Relaxed point defects in Li18Cd11SbHSn9S39 (P1)

Each is one defect in a periodic cell, named by the atoms that it adds and removes. Nearby atoms may have rearranged, and its site needn't be the most stable one. Unless it was free, the lattice is the bulk crystal's, which may come from another functional.

One Cd vacancy (Cd10HLi18S39SbSn9), relaxed in r2SCAN:
78
Lattice="10.6218 0.0074 -0.0073 22.805 12.4621 -0.0361 -15.33 -2.5202 13.826" pbc="T T T"
S 20.374 7.889 0.136
Li 7.502 0.236 0.282
S 5.847 2.062 0.468
Sn 15.749 6.791 0.504
S 16.441 9.058 0.928
Sn 3.701 1.149 0.958
H 11.64 2.548 0.985
S 12.837 3.183 1.119
Li 22.532 7.941 1.172
S 23.174 10.219 1.764
S 9.021 4.321 1.857
Cd 18.847 8.968 1.857
S 19.612 11.37 2.345
Cd 6.685 3.566 2.447
S 15.6 5.507 2.527
Li 25.53 10.179 2.511
S 3.532 -0.051 2.98
Li 13.384 4.706 3.117
S 11.838 6.54 3.149
Sb 21.844 11.601 3.263
Sn 9.628 5.698 3.709
Li 5.788 0.001 3.927
S 18.755 7.591 3.984
Li 16.462 6.867 4.359
S 6.595 2.196 4.558
S 15.007 8.855 4.593
Li 2.482 1.141 4.752
Cd 12.642 8.011 5.032
S 2.829 3.431 5.127
S 21.64 10.017 5.176
S 9.702 4.33 5.651
Li 19.43 9.11 5.725
S 17.923 11.025 5.929
Sn 5.052 3.32 5.976
S 5.762 5.583 6.444
Sn 15.71 10.235 6.43
S 2.089 -0.296 6.684
Li 11.872 4.426 6.651
Cd -0.279 -1.069 7.163
S 12.613 6.71 7.233
S -1.769 0.968 7.314
Cd 8.168 5.444 7.273
Cd -4.144 0.128 7.865
S 8.88 7.883 7.859
Li 14.912 6.656 8.041
S 4.939 2.116 8.083
S 15.75 8.897 8.43
Li 2.779 1.16 8.538
S 1.213 3.032 8.71
Sn 11.089 7.732 8.759
Sn -1.01 2.273 9.2
S 11.818 10.009 9.282
Li 17.947 8.916 9.448
S 8.117 4.128 9.503
Li 5.8 3.438 9.876
S -4.144 -1.272 10.025
S 4.326 5.389 10.139
Cd 14.267 9.977 10.169
Cd 1.962 4.544 10.631
S -7.842 -0.087 10.679
Li -1.89 -1.296 10.886
S 11.028 6.562 10.851
S -0.975 0.919 11.2
Li 8.817 5.662 11.262
S 7.239 7.53 11.486
Sn -5.614 -0.206 11.603
S -4.98 2.098 11.946
Sn 5.019 6.743 11.998
Li 1.201 0.927 12.259
S 14.181 8.634 12.326
Cd -2.583 2.146 12.717
Li 11.882 7.87 12.69
S 1.908 3.19 12.789
S 10.375 9.808 12.894
S -1.805 4.45 13.404
Cd 7.955 9.046 13.412
S -5.603 -1.304 13.736
Li 4.19 3.117 13.658
